Relaxed surfaces of MnPt3B (Pm-3m)

Miller indices refer to the conventional cell with roughly a = 4.2 Å. A slab's termination, or an adsorbate's site, needn't be the most stable one. Unless it was free, the lattice is the bulk crystal's, which may come from another functional.

A (100) slab (8 B, 8 Mn and 24 Pt atoms), relaxed in r2SCAN with the first 14 atoms held:
40
Lattice="4.177 0 0 0 8.354 0 0 0 30.9881" pbc="T T F"
Mn 0 0 13.406
Pt 2.089 2.089 13.406
Mn 0 4.177 13.406
Pt 2.089 6.266 13.406
Pt 2.089 0 15.494
Pt 0 2.089 15.494
B 2.089 2.089 15.494
Pt 2.089 4.177 15.494
Pt 0 6.266 15.494
B 2.089 6.266 15.494
Mn 0 0 17.583
Pt 2.089 2.089 17.583
Mn 0 4.177 17.583
Pt 2.089 6.266 17.583
B 2.089 2.575 7.524
Pt 2.089 4.531 7.603
Pt 0 2.626 7.833
Pt 2.089 6.77 8.863
Pt 2.089 1.205 9.007
Mn 0 4.763 9.28
Mn 0 8.157 9.637
B 2.089 2.1 10.848
B 2.089 6.24 10.788
Pt 0 2.208 11.473
Pt 2.089 4.173 11.453
Pt 2.089 8.328 11.542
Pt 0 6.159 11.566
Pt 0 1.982 19.422
Pt 2.089 4.154 19.447
Pt 0 6.386 19.515
Pt 2.089 8.351 19.535
B 2.089 6.279 20.143
B 2.089 2.065 20.2
Mn 0 3.986 21.35
Mn 0 0.593 21.711
Pt 2.089 5.387 21.984
Pt 2.089 2.599 22.123
Pt 0 6.81 23.157
Pt 2.089 0.362 23.387
B 2.089 6.761 23.465

A (100) slab (4 B, 4 Mn and 12 Pt atoms), relaxed in r2SCAN with the first 10 atoms held:
20
Lattice="4.177 0 0 0 4.177 0 0 0 28.8996" pbc="T T F"
Pt 2.089 0 11.317
Pt 0 2.089 11.317
B 2.089 2.089 11.317
Mn 0 0 13.406
Pt 2.089 2.089 13.406
Pt 2.089 0 15.494
Pt 0 2.089 15.494
B 2.089 2.089 15.494
Mn 0 0 17.583
Pt 2.089 2.089 17.583
B 2.089 2.089 6.886
Pt 2.089 0 7.353
Pt 0 2.089 7.353
Mn 0 0 9.194
Pt 2.089 2.089 9.262
Pt 2.089 0 19.48
Pt 0 2.089 19.48
B 2.089 2.089 20.165
Mn 0 0 21.515
Pt 2.089 2.089 22.085

A (111) slab (10 B, 10 Mn and 30 Pt atoms, net moment 0.2 μB), relaxed in r2SCAN with the first 12 atoms held:
50
Lattice="5.9072 0 0 0 10.2316 0 0 0 26.338" pbc="T T F"
B 2.954 1.705 11.963
B 0 6.821 11.963
Pt 1.477 0.853 13.169
Pt 4.43 0.853 13.169
Mn 0 3.411 13.169
Pt 2.954 3.411 13.169
Pt 1.477 5.968 13.169
Pt 4.43 5.968 13.169
Pt 0 8.526 13.169
Mn 2.954 8.526 13.169
B 0 0 14.375
B 2.954 5.116 14.375
B 0 9.753 7.538
Pt 2.954 6.541 7.732
Mn 0 6.811 8.57
Pt 1.585 9.264 8.585
Pt 4.323 9.264 8.585
Mn 2.954 1.662 8.699
Pt 1.625 4.437 8.671
Pt 4.282 4.437 8.671
Pt 0 1.276 8.75
B 0 3.304 9.111
B 2.954 7.68 9.263
Pt 1.423 2.59 10.82
Pt 4.484 2.59 10.82
Pt 0 5.096 10.843
Mn 2.954 5.151 10.878
Pt 1.58 7.72 10.92
Pt 4.327 7.72 10.92
Mn 0 10.109 10.924
Pt 2.954 10.173 10.884
Mn 0 6.944 15.414
Pt 1.58 9.333 15.418
Pt 4.327 9.333 15.418
Pt 0 1.725 15.495
Mn 2.954 1.67 15.46
Pt 1.423 4.231 15.518
Pt 4.484 4.231 15.518
Pt 2.954 6.879 15.454
B 2.954 9.373 17.075
B 0 3.517 17.227
Mn 2.954 5.159 17.639
Pt 0 5.545 17.588
Pt 1.625 2.384 17.667
Pt 4.282 2.384 17.667
Mn 0 0.01 17.768
Pt 1.585 7.789 17.753
Pt 4.323 7.789 17.753
Pt 2.954 0.28 18.606
B 0 7.3 18.8

A (210) slab (6 B, 6 Mn and 18 Pt atoms, net moment 0.1 μB), relaxed in r2SCAN with the first 10 atoms held:
30
Lattice="4.177 0 0 0 9.3401 0 0 0 24.5541" pbc="T T F"
Pt 2.089 0.934 10.876
Mn 0 5.604 10.876
Pt 0 2.802 11.81
B 2.089 2.802 11.81
Pt 2.089 7.472 11.81
Mn 0 0 12.744
Pt 2.089 4.67 12.744
Pt 2.089 1.868 13.678
Pt 0 6.538 13.678
B 2.089 6.538 13.678
Pt 2.089 0.175 7.434
Pt 2.089 2.832 7.606
Mn 0 7.785 7.62
B 2.089 4.854 7.919
Pt 0 4.979 8.292
Mn 0 1.74 8.862
Pt 2.089 6.699 9.099
B 2.089 8.852 9.278
Pt 2.089 3.955 10.043
Pt 0 8.468 10.153
Mn 0 3.608 14.435
Pt 2.089 8.577 14.438
Pt 0 0.958 15.451
Pt 2.089 5.968 15.728
B 2.089 0.562 16.192
Pt 2.089 2.672 16.246
Mn 0 7.545 16.28
Pt 0 4.526 16.845
B 2.089 4.465 17.163
Pt 2.089 8.417 17.464
